Relaxed point defects in GeO (P212121)

Each is one defect in a periodic cell, named by the atoms that it adds and removes. Nearby atoms may have rearranged, and its site needn't be the most stable one. Unless it was free, the lattice is the bulk crystal's, which may come from another functional.

One interstitial Se atom (Ge32O32Se, charge -2), loosely relaxed in r2SCAN:
65
Lattice="0 10.0658 0 -9.2443 5.0329 0 0 0 10.6061" pbc="T T T"
Ge -4.891 7.397 0.1
Ge -0.711 7.7 0.149
Ge -5.208 12.62 0.15
Ge -7.271 9.896 0.167
O -1.453 9.425 0.545
O -1.333 4.235 0.596
O -6.033 4.235 0.658
O -5.633 9.079 0.801
O -0.411 1.887 1.509
O -3.918 7.533 1.817
O -4.726 2.688 2.037
O -0.264 7.891 2.004
Ge -8.083 6.395 2.433
Ge -6.162 3.993 2.6
Ge -1.295 4.021 2.558
Ge -3.217 6.008 2.619
Se -8.042 8.952 2.621
Ge -1.501 9.265 2.581
Ge -3.399 11.529 2.638
Ge -5.423 8.57 2.717
Ge -8.196 11.723 2.863
O -4.814 5.16 3.302
O -4.726 10.251 3.325
O -0.08 0.157 3.369
O -0.515 5.843 3.672
O -3.217 6.605 4.47
O -3.256 11.816 4.587
O -7.846 6.68 4.664
O -7.842 11.79 4.84
Ge -8.642 5.043 5.145
Ge -4.161 4.997 5.156
Ge -1.672 7.391 5.235
Ge -8.779 10.091 5.195
Ge -4.018 10.11 5.154
Ge -1.684 2.513 5.391
Ge -6.477 7.626 5.455
Ge -6.327 12.596 5.56
O -0.984 0.793 5.913
O -5.553 5.943 5.993
O -5.481 10.924 6.041
O -1.028 5.809 6.141
O -2.385 7.468 7.204
O -2.219 2.458 7.277
O -7.033 7.392 7.381
O -6.918 12.397 7.411
Ge -3.645 8.662 7.826
Ge -0.921 1.058 7.875
Ge -5.638 6.191 7.924
Ge -3.575 3.608 7.952
Ge -1.051 6.287 7.969
Ge -5.512 11.171 8.027
Ge -8.259 13.627 7.984
Ge -8.109 8.801 8.092
O -2.303 9.991 8.472
O -6.838 4.837 8.561
O -2.28 4.96 8.592
O -6.658 9.866 8.701
O -3.582 8.352 9.755
O -3.7 3.412 9.934
O -8.352 13.443 9.944
O -8.175 8.316 9.974
Ge -2.955 10.152 10.286
Ge -0.674 2.531 10.442
Ge -7.494 5.086 10.378
Ge -2.841 5.078 10.428

One interstitial Se atom (Ge32O32Se), loosely relaxed in r2SCAN:
65
Lattice="0 10.0658 0 -9.2443 5.0329 0 0 0 10.6061" pbc="T T T"
Ge -5.171 7.783 0.048
Ge -0.725 2.635 0.128
Ge -4.802 12.404 0.069
Ge -0.587 7.66 0.197
O -5.672 4.097 0.613
O -1.366 4.446 0.645
O -6.047 9.411 0.635
O -1.301 9.383 0.763
Se -7.702 6.443 1.177
O -4.299 2.585 1.973
O -0.019 7.697 2.03
O -4.718 7.827 1.96
O -1.236 2.481 2.121
Ge -1.785 4.26 2.543
Ge -5.81 3.759 2.566
Ge -3.448 6.542 2.583
Ge -6.178 8.995 2.561
Ge -8.029 11.405 2.597
Ge -1.5 8.985 2.682
Ge -3.373 11.139 2.652
O -0.182 5.126 3.207
O -4.809 5.223 3.252
Ge -8.939 7.015 3.34
O -4.96 10.247 3.352
O -0.311 10.195 3.545
O -3.258 6.66 4.546
O -3.233 11.524 4.574
O -7.91 11.62 4.556
Ge -4.012 4.934 5.031
O -7.838 6.319 5.034
Ge -8.771 9.921 5.024
Ge -4.25 9.858 5.112
Ge -8.75 14.767 5.245
Ge -1.711 2.208 5.353
Ge -1.756 7.488 5.359
Ge -6.428 12.491 5.365
Ge -6.357 7.322 5.476
O -0.984 5.786 5.938
O -5.636 10.799 5.997
O -0.981 0.574 6.125
O -5.403 5.759 6.067
O -2.207 2.395 7.211
O -2.252 7.493 7.279
O -6.928 12.47 7.285
O -6.701 7.426 7.418
Ge -0.875 6.2 7.838
Ge -0.811 1.191 7.943
Ge -3.464 3.663 7.856
Ge -8.092 8.66 7.923
Ge -5.525 11.204 7.886
Ge -8.184 13.682 7.946
Ge -5.365 6.138 7.982
Ge -3.422 8.839 7.997
O -2.09 4.93 8.505
O -6.735 4.889 8.635
O -6.767 9.977 8.578
O -2.029 10.017 8.674
O -3.467 3.359 9.797
O -8.434 8.62 9.82
O -3.589 8.643 9.95
O -8.219 13.447 9.974
Ge -2.83 5.182 10.291
Ge -7.133 4.773 10.414
Ge -7.534 10.229 10.354
Ge -2.704 10.281 10.48

One interstitial Se atom (Ge32O32Se, charge -1, atomic moments summing to 0.7 μB), loosely relaxed in r2SCAN:
65
Lattice="0 10.0658 0 -9.2443 5.0329 0 0 0 10.6061" pbc="T T T"
Ge -0.583 2.581 0.11
Ge -0.507 7.722 0.123
Ge -5.209 7.782 0.109
Ge -4.962 12.592 0.098
O -6.046 9.441 0.626
O -5.78 4.261 0.653
O -1.267 4.368 0.688
O -1.326 9.381 0.742
Se -7.853 6.75 1.575
O -4.364 2.672 1.964
O -0.046 7.683 2.004
O -4.757 7.88 2.01
O -1.533 2.44 2.362
Ge -5.888 3.862 2.556
Ge -1.829 4.304 2.55
Ge -3.455 6.594 2.582
Ge -1.573 8.961 2.638
Ge -6.187 9.103 2.601
Ge -3.286 11.276 2.602
Ge -8.039 11.41 2.56
O -0.182 5.087 3.193
O -4.837 5.284 3.248
O -4.947 10.332 3.364
Ge -9.185 6.992 3.506
O -0.402 10.14 3.568
O -7.889 11.581 4.525
O -3.234 6.647 4.555
O -3.17 11.554 4.568
O -7.832 6.253 4.905
Ge -3.999 4.911 4.978
Ge -8.736 9.876 4.987
Ge -4.165 9.904 5.044
Ge -8.782 14.705 5.233
Ge -6.4 12.441 5.348
Ge -6.371 7.275 5.391
Ge -1.717 7.445 5.357
Ge -1.73 2.295 5.475
O -0.945 5.737 5.907
O -5.406 5.721 6.004
O -5.576 10.777 5.985
O -0.949 0.596 6.139
O -6.76 7.342 7.342
O -2.202 7.419 7.267
O -6.939 12.374 7.256
O -2.221 2.289 7.387
Ge -0.808 6.137 7.822
Ge -3.433 3.632 7.918
Ge -5.338 6.114 7.889
Ge -8.067 8.642 7.856
Ge -5.501 11.181 7.872
Ge -0.785 1.068 7.988
Ge -3.428 8.726 7.985
Ge -8.054 13.726 7.954
O -6.516 4.729 8.502
O -2.03 4.887 8.536
O -6.711 9.901 8.54
O -2.014 9.878 8.672
O -8.369 8.547 9.75
O -3.519 3.426 9.852
O -8.172 13.545 9.942
O -3.634 8.58 9.959
Ge -7.162 5.096 10.294
Ge -2.721 5.177 10.324
Ge -7.519 10.202 10.296
Ge -2.756 10.25 10.444
